Relaxed surfaces of AlPd2Cd2 (I4/mmm)

Miller indices refer to the conventional cell with roughly a = 3.0 Å, c = 17.9 Å. A slab's termination, or an adsorbate's site, needn't be the most stable one. Unless it was free, the lattice is the bulk crystal's, which may come from another functional.

A (001) slab (1 Al, 2 Cd and 2 Pd atoms), relaxed in r2SCAN:
5
Lattice="3.0178 0 0 0 3.0178 0 0 0 21.2177" pbc="T T F"
Cd 0 0 7.185
Pd 1.509 1.509 9.108
Al 0 0 10.609
Pd 1.509 1.509 12.11
Cd 0 0 14.032

A (001) slab with O added as an adsorbate (4 Al, 8 Cd, 1 O and 8 Pd atoms), relaxed in r2SCAN with the first 12 atoms held:
21
Lattice="6.0357 0 0 0 6.0357 0 0 0 21.2177" pbc="T T F"
Cd 0 0 5.935
Cd 3.018 0 5.935
Cd 0 3.018 5.935
Cd 3.018 3.018 5.935
Pd 1.509 1.509 7.858
Pd 4.527 1.509 7.858
Pd 1.509 4.527 7.858
Pd 4.527 4.527 7.858
Al 0 0 9.359
Al 3.018 0 9.359
Al 0 3.018 9.359
Al 3.018 3.018 9.359
Pd 1.509 1.509 10.733
Pd 4.527 1.509 10.88
Pd 1.509 4.527 10.88
Pd 4.527 4.527 10.925
Cd 3.023 3.023 12.79
Cd 6.03 3.023 12.79
Cd 3.023 6.03 12.79
Cd 6.03 6.03 12.79
O 1.509 1.509 13.57
